Relaxed structures: amorphous Ge29Se48Te23

A learned potential made each cell by melting and quenching, and DFT then relaxed it at 0 K.

A cell of the glass, with its volume free (Ge29Se48Te23), relaxed in r2SCAN+rVV10:
100
Lattice="14.6954 0 0 0 14.6954 0 0 0 14.6954" pbc="T T T"
Se 13.023 4.251 0.076
Ge 2.295 11.258 0.101
Se 7.145 4.893 0.218
Se 3.902 9.519 0.243
Ge 3.902 3.28 0.259
Se 1.54 3.22 0.38
Te 11.863 8.095 0.376
Se 1.277 6.517 0.545
Ge 9.577 12.285 0.583
Te 1.53 0.76 1.086
Se 5.167 13.758 1.239
Se 12.378 1.259 1.517
Se 6.581 8.229 1.944
Se 9.614 10.299 1.885
Se 5.096 2.816 2.248
Ge 7.506 6.117 2.215
Se 1.89 12.204 2.265
Se 9.204 13.956 2.273
Se 12.932 12.349 2.523
Se 9.821 5.7 2.689
Ge 4.62 0.622 2.916
Ge 11.51 14.224 2.861
Te 12.915 8.377 2.987
Se 2.608 8.503 3.253
Ge 11.557 10.571 3.253
Ge 3.119 10.759 3.741
Se 5.51 11.176 3.811
Se 0.52 5.868 4.114
Se 2.717 0.429 4.348
Se 12.56 3.887 4.342
Se 6.605 5.269 4.298
Ge 6.109 8.459 4.415
Se 6.294 0.39 4.614
Ge 8.91 4.791 4.684
Se 8.616 8.7 4.663
Se 9.083 2.426 4.87
Te 2.957 4.386 5.074
Ge 1.274 7.899 5.168
Se 11.853 14.654 5.177
Ge 11.351 2.241 5.527
Se 14.172 9.395 5.588
Se 11.326 11.139 5.6
Se 2.188 11.458 5.787
Ge 4.398 0.672 6.031
Ge 14.091 4.776 5.959
Se 8.131 12.467 6.056
Ge 9.155 10.333 6.2
Ge 5.84 11.903 6.173
Se 9.736 5.97 6.568
Ge 12.269 8.179 6.647
Te 4.858 3.237 6.777
Te 1.123 2.99 6.885
Te 2.74 7.401 7.228
Ge 3.116 9.973 7.419
Se 5.516 9.95 7.484
Se 14.234 12.892 7.508
Se 13.47 6.204 7.672
Te 4.572 13.529 7.814
Te 7.98 0.833 7.997
Te 11.667 2.377 8.099
Ge 9.946 4.323 8.279
Se 8.848 9.236 8.307
Se 7.777 3.334 8.539
Te 3.456 3.966 9.211
Se 12.571 9.614 9.221
Ge 12.884 12.032 9.23
Se 10.612 12.7 9.271
Te 14.555 1.645 9.388
Ge 1.098 12.865 9.354
Se 5.906 7.186 9.464
Se 2.228 10.752 9.515
Ge 10.33 10.371 9.708
Te 2.346 0.446 9.764
Se 10.514 5.947 9.944
Te 7.079 14.567 10.441
Te 5.565 4.93 10.631
Te 14.484 4.392 10.846
Se 6.067 10.742 10.965
Se 14.18 12.583 11.119
Ge 5.319 8.488 11.414
Te 2.765 7.734 11.541
Te 8.563 2.059 11.568
Te 13.907 7.066 11.773
Se 10.039 9.754 11.975
Te 10.294 4.862 12.211
Se 12.599 1.236 12.344
Ge 12.633 3.615 12.512
Ge 7.741 10.193 12.548
Te 2.911 12.823 12.814
Se 6.947 8.009 13.11
Se 4.553 1.813 13.174
Se 11.336 12.893 13.795
Ge 2.039 8.377 13.939
Se 0.384 10.074 14.013
Se 7.503 12.004 14.092
Ge 11.236 0.561 14.186
Te 8.797 1.477 14.217
Ge 13.743 6.493 14.278
Ge 3.617 0.016 14.38
Te 4.749 5.672 14.501

A cell of the glass, with its volume free (Ge29Se48Te23), relaxed in r2SCAN+rVV10:
100
Lattice="14.8075 0 0 0 14.8075 0 0 0 14.8075" pbc="T T T"
Ge 13.061 8.113 0
Te 2.825 4.077 0.121
Se 13.928 3.711 0.537
Se 4.212 0.29 1.11
Ge 12.094 2.247 1.072
Se 11.443 7.07 1.335
Te 13.959 10.153 1.361
Se 10.754 13.423 1.396
Ge 2.127 14.039 1.499
Se 10.225 3.749 1.612
Te 5.156 3.804 1.694
Te 2.572 11.484 1.703
Ge 9.83 11.121 1.844
Se 6.948 6.26 1.929
Ge 6.716 9.716 2.01
Se 7.452 11.924 1.976
Ge 12.606 5.134 2.272
Se 8.452 8.194 2.444
Se 0.136 6.495 2.843
Se 12.715 1.123 3.043
Se 4.386 12.451 3.251
Ge 14.279 8.709 3.547
Se 1.1 14.553 3.58
Se 3.489 5.9 3.694
Se 5.043 9.24 3.678
Ge 5.631 6.935 3.778
Te 9.405 2.927 3.875
Se 1.034 3.096 4.257
Se 1.489 9.356 4.643
Te 9.858 11.915 4.564
Se 13.727 12.229 4.592
Ge 2.993 13.718 4.731
Ge 14.713 5.106 4.873
Se 12.352 8.542 4.934
Ge 11.755 2.252 4.996
Se 12.361 4.819 5.013
Te 4.393 0.994 5.293
Se 7.044 6.1 5.493
Ge 7.472 10.407 5.494
Ge 11.989 10.85 5.471
Ge 0.583 11.156 5.885
Ge 2.475 2.525 6.079
Ge 3.124 6.056 6.072
Se 6.577 12.587 6.399
Se 0.815 6.194 6.723
Se 2.317 12.556 6.696
Se 4.015 4.07 7.032
Te 4.007 8.157 7.311
Ge 6.517 7.454 7.356
Se 14.573 0.067 7.502
Se 9.735 4.341 7.494
Se 7.964 9.258 7.702
Se 14.471 10.145 7.874
Te 12.202 11.269 8.034
Se 1.373 1.715 8.102
Se 10.585 0.508 8.742
Ge 6.11 12.575 8.689
Ge 12.916 0.826 9.076
Te 4.379 14.431 9.127
Te 5.784 1.974 9.203
Ge 10.583 2.872 9.166
Se 6.536 5.926 9.236
Se 4.285 11.032 9.208
Se 12.956 3.162 9.428
Ge 8.831 5.396 9.452
Se 8.188 12.313 9.827
Te 14.069 6.38 9.931
Se 10.134 7.352 9.94
Te 2.254 4.352 10.318
Te 1.139 8.289 10.375
Te 0.943 13.017 10.465
Se 9.089 3.524 10.916
Ge 4.39 2.967 11.189
Se 6.363 8.94 11.215
Ge 4.837 10.711 11.492
Te 13.678 14.518 11.504
Te 3.097 6.645 11.58
Te 11.834 12.511 12.127
Se 3.543 0.974 12.17
Ge 10.648 7.014 12.243
Ge 7.75 12.519 12.169
Ge 13.962 5.601 12.422
Te 6.02 4.601 12.466
Se 2.837 9.997 12.566
Se 5.472 12.633 12.707
Te 0.338 3.301 12.798
Se 11.709 4.97 12.79
Se 11.985 8.907 12.809
Se 8.479 14.598 13.03
Te 1.878 12.322 13.055
Ge 7.387 9.031 13.332
Se 9.012 10.821 13.307
Se 11.682 1.302 13.705
Te 8.55 6.751 13.729
Se 0.21 7.026 14.014
Ge 10.593 13.998 13.961
Ge 2.904 1.552 14.377
Te 6.737 2.833 14.404
Se 0.814 0.291 14.627
Se 5.554 9.182 14.806

A cell of the glass, with its volume free (Ge29Se48Te23), relaxed in r2SCAN+rVV10:
100
Lattice="14.6847 0 0 0 14.6847 0 0 0 14.6847" pbc="T T T"
Ge 1.406 2.245 0.027
Se 11.447 11.831 0.176
Te 0.749 12.822 0.332
Te 2.141 4.624 0.546
Se 13.7 5.782 0.524
Ge 7.277 14.519 0.657
Te 11.163 6 0.917
Se 9.496 0.595 1.048
Se 3.231 12.585 1.002
Se 7.6 12.217 1.219
Te 0.939 8.846 1.329
Te 7.46 5.109 1.379
Se 5.504 1.25 1.506
Ge 9.833 12.971 1.526
Se 5.606 6.823 1.827
Se 1.557 1.233 2.24
Te 8.775 9.139 2.176
Ge 14.682 11.134 2.182
Ge 12.197 11.092 2.348
Ge 13.885 0.212 2.541
Se 3.021 8.831 2.773
Te 11.396 8.672 2.912
Ge 3.207 11.201 2.945
Se 12.851 2.527 3.036
Ge 1.104 3.696 3.04
Se 10.908 12.639 3.626
Te 3.915 3.96 3.711
Ge 5.249 1.629 3.86
Se 5.345 11.072 3.948
Se 0.301 6.331 4.171
Se 1.204 11.657 4.165
Se 8.776 3.256 4.29
Se 7.819 13.947 4.465
Se 11.548 5.391 4.701
Se 3.886 14.544 4.762
Ge 7.392 1.519 5.127
Te 14.015 8.741 5.127
Se 14.558 14.591 5.149
Ge 5.695 13.077 5.198
Ge 13.326 1.985 5.266
Ge 10.353 3.797 6.026
Se 12.578 11.097 5.993
Se 0.6 2.984 6.2
Ge 12.196 7.15 6.247
Ge 4.031 4.498 6.298
Ge 0.462 5.358 6.299
Se 6.249 5.361 6.397
Se 11.455 1.779 6.657
Se 10.125 8.306 6.674
Ge 13.92 12.769 6.875
Se 3.813 2.348 7.216
Te 6.52 9.769 7.246
Se 2.553 6.073 7.275
Te 1.697 12.115 7.648
Te 7.433 1.324 7.676
Te 5.745 12.405 7.731
Se 13.484 5.995 7.913
Ge 7.211 3.909 8.013
Te 9.611 4.756 8.344
Se 12.355 13.663 8.433
Te 1.169 9.638 8.561
Ge 10.061 8.845 8.995
Se 9.647 11.186 9.359
Ge 4.205 2.694 9.503
Se 13.119 2.689 9.651
Se 12.315 8.515 9.685
Ge 6.532 9.281 9.802
Se 5.94 4.22 9.987
Ge 13.263 0.389 10.145
Se 4.351 0.434 10.222
Se 0.827 14.339 10.345
Te 8.31 7.501 10.491
Se 4.407 8.419 10.519
Se 9.558 0.048 10.592
Se 2.323 3.449 10.73
Se 6.523 11.273 11.12
Ge 1.023 10.205 11.156
Ge 2.365 1.154 11.365
Se 14.182 5.424 11.396
Ge 12.177 9.929 11.564
Se 13.844 11.596 11.626
Se 10.024 10.94 11.659
Se 2.75 11.755 11.789
Ge 12.953 3.459 11.899
Te 8.133 1.615 12.035
Ge 4.556 10.263 12.032
Te 11.629 14.447 12.101
Se 10.625 3.976 12.175
Se 1.28 8.074 12.26
Te 5.551 6.21 12.497
Ge 13.921 7.023 13.121
Se 6.511 14.643 13.08
Se 12.199 8.605 13.534
Se 3.005 0.851 13.616
Te 13.727 1.646 13.703
Te 6.156 3.904 13.979
Te 8.544 8.621 14.139
Se 4.526 9.696 14.326
Ge 6.064 7.888 14.43
Te 10.435 3.531 14.661

A cell of the glass, with its volume free (Ge29Se48Te23), relaxed in r2SCAN+rVV10:
100
Lattice="14.6735 0 0 0 14.6735 0 0 0 14.6735" pbc="T T T"
Se 7.956 0.062 0.826
Te 4.288 6.076 0.864
Ge 4.003 8.675 0.89
Ge 13.026 14.543 0.92
Ge 10.125 0.858 1.396
Se 13.264 4.154 1.359
Te 7.031 5.993 1.513
Se 13.14 8.725 1.511
Ge 11.171 7.377 1.614
Se 0.369 0.802 1.702
Te 5.355 2.421 1.699
Se 9.227 8.712 1.799
Te 2.417 11.903 1.838
Se 1.928 9.377 1.878
Ge 10.158 10.885 2.017
Te 5.97 9.675 2.282
Se 9.474 2.899 2.42
Se 11.558 14.166 2.742
Te 3.759 0.461 2.832
Ge 14.423 2.773 2.918
Ge 11.549 3.938 2.994
Te 12.504 10.634 3.099
Se 8.497 12.069 3.264
Se 1.906 3.626 3.534
Ge 4.357 11.376 3.46
Se 10.758 6.094 3.603
Te 5.363 13.57 4.41
Se 12.782 2.71 4.64
Te 4.238 5.982 4.615
Te 0.066 6.717 5.129
Te 1.218 0.121 5.259
Ge 8.979 11.25 5.45
Ge 2.558 2.363 5.543
Te 3.587 9.975 5.536
Se 4.928 2.128 5.59
Se 8.036 4.703 5.734
Se 9.516 8.965 5.665
Te 1.006 10.763 5.691
Ge 2.239 5.855 6.324
Te 6.337 6.506 6.307
Se 10.744 12.62 6.279
Se 7.092 11.334 6.877
Se 9.809 1.799 7.106
Ge 1.461 12.943 7.086
Ge 13.694 7.76 7.279
Se 12.926 10.032 7.274
Se 1.827 3.702 7.357
Ge 7.869 3.4 7.717
Ge 10.811 9.033 7.704
Te 6.946 13.769 7.683
Ge 9.514 14.029 7.708
Se 11.562 6.762 7.78
Se 2.89 7.298 8.085
Te 5.477 2.526 8.215
Se 3.43 12.372 8.287
Se 13.339 2.352 8.428
Se 14.251 13.084 8.544
Ge 0.738 7.65 9.069
Ge 11.163 1.679 9.166
Ge 14.532 0.558 9.482
Se 2.165 1.105 9.488
Se 9.635 10.035 9.48
Se 10.998 14.042 9.57
Ge 8.405 4.074 10.052
Se 1.298 9.617 10.198
Ge 2.88 13.616 10.245
Te 0.777 5.354 10.327
Se 5.627 10.57 10.36
Se 8.974 6.331 10.488
Se 10.114 2.672 11.016
Se 6.436 3.348 10.992
Se 5.136 6.748 11.131
Se 12.539 8.169 11.14
Se 12.793 11.513 11.066
Se 4.994 14.318 11.071
Te 12.999 4.507 11.196
Se 13.651 0.64 11.708
Ge 10.71 9.878 11.728
Se 8.387 13.258 11.717
Ge 6.172 12.365 11.793
Ge 14.344 9.707 12.03
Ge 5.411 8.902 12.072
Se 1.76 12.543 12.092
Te 2.36 3.321 12.172
Ge 7.269 6.462 12.179
Ge 14.099 13.075 12.321
Ge 12.854 6.477 12.883
Se 7.466 8.601 13.225
Se 3.596 9.648 13.394
Se 2.74 1.265 13.647
Te 5.252 1.164 13.922
Te 7.44 4.493 13.884
Te 0.506 7.161 13.9
Se 6.13 11.765 14.107
Ge 8.268 12.852 14.066
Se 11.564 1.113 14.189
Se 10.916 6.114 14.258
Te 1.441 4.644 14.468
Se 10.345 11.836 14.505
Se 13.858 12.518 14.626

A cell of the glass, with its volume free (Ge29Se48Te23), relaxed in r2SCAN+rVV10:
100
Lattice="14.5423 0 0 0 14.5423 0 0 0 14.5423" pbc="T T T"
Te 2.076 7.901 0.143
Ge 3.672 5.782 0.185
Te 14.192 6.32 0.191
Te 6.923 10.393 0.231
Ge 13.555 14.398 0.331
Se 7.732 3.295 0.422
Se 8.577 14.388 0.682
Se 10.11 9.828 0.78
Se 8.461 6.95 0.986
Ge 12.063 11.178 1.114
Se 14.061 10.066 1.457
Se 12.199 1.355 1.614
Ge 7.071 5.155 1.744
Se 0.528 13.26 1.733
Ge 7.739 1.637 2.091
Ge 12.912 7.889 2.096
Ge 10.35 0.016 2.243
Se 4.809 5.625 2.269
Te 0.896 3.134 2.486
Se 11.498 4.976 2.475
Te 2.14 0.61 2.559
Te 4.177 12.427 2.614
Se 5.552 1.76 3.013
Ge 9.628 6.414 2.987
Ge 9.51 10.152 3.121
Te 11.245 12.302 3.454
Ge 6.696 13.051 3.526
Te 0.452 6.973 3.579
Se 3.801 8.577 3.688
Se 9.371 1.487 3.827
Se 7.989 4.954 3.939
Te 7.119 10.387 3.918
Se 10.297 8.243 4.398
Ge 3.261 10.818 4.42
Ge 12.219 4.549 4.708
Se 0.966 11.156 4.678
Te 13.36 2.187 4.959
Ge 5.645 1.28 5.371
Se 3.553 4.161 5.441
Se 13.528 6.319 5.541
Se 6.2 13.645 5.926
Ge 4.073 8.316 6.012
Se 3.4 1.877 6.066
Se 6.235 6.935 6.216
Se 10.41 4.61 6.262
Se 7.03 2.807 6.596
Se 4.351 10.609 6.585
Ge 5.464 4.583 6.744
Te 13.122 12.772 6.735
Se 9.174 12.009 6.973
Se 2.109 13.749 6.964
Se 2.252 7.32 7.138
Ge 1.039 11.43 7.143
Te 14.005 2.937 7.597
Te 10.275 0.859 7.786
Ge 11.423 3.214 7.907
Se 11.303 9.157 8.036
Ge 11.265 11.537 8.041
Se 7.738 10.629 8.279
Ge 6.293 7.007 8.68
Se 13.989 7.269 8.805
Se 5.315 4.908 9.09
Ge 12.823 14.336 9.147
Ge 2.613 13.739 9.248
Se 8.53 6.876 9.347
Ge 9.316 9.139 9.308
Ge 2.789 7.917 9.41
Ge 14.141 9.692 9.513
Se 5.057 8.734 9.6
Se 4.666 12.583 9.606
Se 10.686 4.451 9.777
Se 11.455 12.46 10.196
Ge 9.405 0.999 10.307
Se 1.996 9.907 10.254
Se 2.672 1.324 10.398
Se 0.633 12.981 10.434
Se 8.346 13.408 10.533
Te 6.054 0.136 10.646
Se 14.264 3.67 10.742
Ge 0.015 6.106 10.738
Se 2.398 6.042 10.855
Se 7.727 2.44 10.971
Ge 11.973 3.366 11.428
Se 11.453 1.024 11.606
Se 9.92 9.552 11.594
Te 4.543 3.303 12.084
Te 13.386 9.794 12.146
Te 7.329 9.262 12.232
Ge 1.695 14.464 12.194
Ge 13.272 7.301 12.48
Te 10.746 6.665 12.555
Se 5.443 5.509 13.135
Te 3.246 12.288 13.064
Se 14.403 1.277 13.188
Te 5.567 13.612 13.433
Se 11.409 4.299 13.5
Te 4.528 9.554 13.699
Se 12.012 12.824 13.948
Te 3.87 1.705 14.286
Te 1.934 3.778 14.397

A cell of the glass, with its volume free (Ge29Se48Te23), relaxed in r2SCAN+rVV10:
100
Lattice="14.675 0 0 0 14.675 0 0 0 14.675" pbc="T T T"
Ge 11.011 3.72 0.108
Se 0.448 9.432 0.164
Se 11.659 8.431 0.38
Se 7.779 8.335 0.62
Se 9.323 2.243 0.826
Ge 9.736 9.629 1.111
Te 14.647 2.437 1.181
Ge 13.827 4.902 1.181
Se 4.467 14.565 1.442
Ge 2.406 13.417 1.705
Te 13.27 11.985 1.858
Se 11.648 4.98 2.058
Se 0.764 6.33 2.203
Te 2.81 10.88 2.216
Te 6.489 4.382 2.345
Se 4.446 7.934 2.637
Te 3.755 4.251 2.743
Ge 6.665 8.832 2.658
Se 6.636 11.208 2.743
Te 14.283 10.022 3.434
Te 0.81 14.546 3.434
Te 7.7 1.168 3.469
Te 10.086 10.381 3.674
Te 9.256 13.515 3.765
Ge 4.634 11.395 4.021
Ge 3.947 6.301 4.403
Se 7.98 7.978 4.404
Te 12.007 8.616 4.367
Ge 7.191 5.731 4.484
Te 11.664 2.048 4.786
Se 9.468 5.108 4.806
Se 4.449 13.623 4.819
Te 0.76 2.829 5.113
Te 3.466 2.497 5.504
Te 1.75 7.134 5.529
Se 12.883 12.86 5.479
Te 2.022 13.193 5.538
Ge 11.001 14.342 5.49
Se 4.413 9.89 5.892
Ge 9.571 3.072 6.008
Te 7.25 1.888 6.053
Se 5.481 5.763 6.132
Se 12.972 5.648 6.392
Se 7.034 12.672 6.635
Ge 0.154 4.321 7.184
Se 10.346 10.719 7.429
Ge 5.737 10.942 7.572
Ge 12.375 11.937 7.612
Ge 0.411 0.821 7.72
Se 9.708 7.159 7.723
Se 1.874 5.899 7.785
Se 10.08 14.532 7.773
Te 3.292 0.961 7.932
Ge 11.32 5.45 8.071
Ge 8.907 12.469 8.062
Se 10.19 3.384 8.263
Se 13.696 10.149 8.331
Se 7.053 9.164 8.461
Te 1.267 11.338 8.553
Se 14.204 2.839 8.886
Se 12.532 13.825 9.127
Se 4.427 11.906 9.316
Te 4.656 2.821 9.516
Te 6.972 1.355 9.601
Se 3.887 7.958 9.948
Te 0.374 13.591 10.015
Ge 9.653 6.936 10.102
Se 11.765 5.843 10.381
Se 8.345 12.436 10.358
Ge 7.785 10.117 10.536
Se 1.813 4.778 10.648
Se 7.747 5.565 10.563
Ge 4.203 10.113 10.92
Se 0.212 8.097 11.14
Se 9.727 8.976 11.315
Te 10.24 2.108 11.449
Ge 2.283 6.933 11.391
Se 14.16 2.186 12.032
Se 4.513 14.34 12.105
Ge 6.496 0.981 12.154
Ge 8.551 4.009 12.173
Se 6.163 10.026 12.269
Se 13.258 11.268 12.328
Se 2.652 11.169 12.382
Ge 0.573 9.97 12.518
Ge 1.179 3.806 13.025
Se 6.425 3.213 13.067
Se 7.819 14.144 13.486
Ge 9.74 0.833 13.643
Se 9.867 5.425 13.576
Se 13.791 5.955 13.656
Se 3.077 6.869 13.655
Se 3.435 2.828 13.895
Ge 3.452 0.53 14.05
Ge 12.86 2.067 13.98
Se 11.873 14.539 14.106
Se 9.992 11.504 14.295
Se 1.392 13.953 14.291
Ge 12.264 10.663 14.449
Ge 0.941 7.141 14.645
